Relaxed surfaces of HfTi2Au6 (Immm)

Miller indices refer to the conventional cell with roughly a = 10.3 Å, b = 3.5 Å, c = 8.6 Å. A slab's termination, or an adsorbate's site, needn't be the most stable one. Unless it was free, the lattice is the bulk crystal's, which may come from another functional.

A (310) slab with F added as an adsorbate (48 Au, 1 F, 8 Hf and 16 Ti atoms, net moment 0.5 μB), relaxed in r2SCAN with the first 36 atoms held:
73
Lattice="8.6238 0 0 0 14.7869 0 0 0 22.4572" pbc="T T F"
Au 1.419 4.491 6.182
Au 7.205 4.491 6.182
Au 2.878 6.984 6.208
Au 5.746 6.984 6.208
Au 2.893 11.884 6.182
Au 5.731 11.884 6.182
Au 1.434 14.377 6.208
Au 7.19 14.377 6.208
Au 2.884 2.035 6.327
Au 5.74 2.035 6.327
Hf 4.312 4.534 6.313
Au 1.428 9.428 6.327
Au 7.196 9.428 6.327
Hf 0 11.928 6.313
Ti 0 6.91 6.376
Ti 4.312 14.303 6.376
Ti 0 2.02 6.491
Ti 4.312 9.413 6.491
Ti 0 4.681 8.577
Ti 4.312 7.204 8.61
Ti 4.312 12.074 8.577
Ti 0 14.598 8.61
Hf 4.312 2.218 8.75
Au 1.429 7.159 8.718
Au 7.195 7.159 8.718
Hf 0 9.612 8.75
Au 2.883 14.552 8.718
Au 5.741 14.552 8.718
Au 2.904 4.712 8.766
Au 5.72 4.712 8.766
Au 1.408 12.106 8.766
Au 7.216 12.106 8.766
Au 1.392 2.26 8.874
Au 7.232 2.26 8.874
Au 2.92 9.654 8.874
Au 5.704 9.654 8.874
Au 2.919 6.877 11.084
Au 5.705 6.877 11.084
Au 1.39 14.288 11.085
Au 7.235 14.288 11.085
Au 2.884 1.994 11.224
Au 5.741 1.994 11.224
Au 1.387 4.433 11.183
Au 7.238 4.433 11.182
Hf 0 6.905 11.237
Au 1.427 9.377 11.235
Au 7.198 9.377 11.234
Au 2.905 11.831 11.195
Au 5.72 11.831 11.196
Hf 4.312 14.325 11.205
Ti 0 1.967 11.345
Ti 4.312 9.343 11.35
Ti 4.312 4.458 11.356
Ti 0 11.862 11.38
Ti 4.313 7.218 13.446
Ti 0.001 14.58 13.468
Ti 4.313 2.282 13.555
Au 1.428 7.191 13.626
Au 7.197 7.191 13.627
Ti 0.001 9.689 13.572
Au 2.883 14.563 13.621
Au 5.742 14.563 13.621
Au 1.428 2.223 13.708
Au 7.198 2.223 13.708
Au 2.901 4.727 13.696
Au 5.725 4.727 13.698
Au 2.878 9.626 13.739
Au 5.747 9.626 13.74
Hf 4.313 12.066 13.659
Au 1.417 12.11 13.773
Au 7.208 12.11 13.773
Hf 0.001 4.704 14.069
F 0.003 4.75 15.942

A (310) slab (48 Au, 8 Hf and 16 Ti atoms), relaxed in r2SCAN with the first 36 atoms held:
72
Lattice="8.6238 0 0 0 14.7869 0 0 0 22.4572" pbc="T T F"
Au 1.419 4.491 6.182
Au 7.205 4.491 6.182
Au 2.878 6.984 6.208
Au 5.746 6.984 6.208
Au 2.893 11.884 6.182
Au 5.731 11.884 6.182
Au 1.434 14.377 6.208
Au 7.19 14.377 6.208
Au 2.884 2.035 6.327
Au 5.74 2.035 6.327
Hf 4.312 4.534 6.313
Au 1.428 9.428 6.327
Au 7.196 9.428 6.327
Hf 0 11.928 6.313
Ti 0 6.91 6.376
Ti 4.312 14.303 6.376
Ti 0 2.02 6.491
Ti 4.312 9.413 6.491
Ti 0 4.681 8.577
Ti 4.312 7.204 8.61
Ti 4.312 12.074 8.577
Ti 0 14.598 8.61
Hf 4.312 2.218 8.75
Au 1.429 7.159 8.718
Au 7.195 7.159 8.718
Hf 0 9.612 8.75
Au 2.883 14.552 8.718
Au 5.741 14.552 8.718
Au 2.904 4.712 8.766
Au 5.72 4.712 8.766
Au 1.408 12.106 8.766
Au 7.216 12.106 8.766
Au 1.392 2.26 8.874
Au 7.232 2.26 8.874
Au 2.92 9.654 8.874
Au 5.704 9.654 8.874
Au 2.921 6.884 11.086
Au 5.704 6.884 11.086
Au 1.392 14.277 11.086
Au 7.233 14.277 11.086
Au 2.883 1.987 11.242
Au 5.741 1.987 11.242
Au 1.407 4.432 11.191
Au 7.218 4.432 11.19
Hf 0 6.927 11.213
Au 1.429 9.381 11.242
Au 7.195 9.381 11.242
Au 2.906 11.826 11.191
Au 5.719 11.826 11.191
Hf 4.312 14.32 11.212
Ti 0 1.942 11.357
Ti 4.312 4.464 11.383
Ti 4.312 9.335 11.356
Ti 0 11.858 11.386
Ti 4.313 7.153 13.469
Ti 0.001 14.545 13.469
Ti 4.313 2.262 13.582
Au 1.43 7.136 13.632
Au 7.196 7.136 13.632
Ti 0.001 9.655 13.582
Hf 4.313 12.03 13.65
Au 2.884 14.53 13.633
Au 5.741 14.53 13.632
Hf 0.001 4.637 13.65
Au 1.435 2.189 13.752
Au 7.191 2.19 13.753
Au 2.894 4.681 13.773
Au 5.732 4.681 13.774
Au 2.879 9.583 13.752
Au 5.747 9.583 13.752
Au 1.419 12.074 13.777
Au 7.206 12.074 13.777
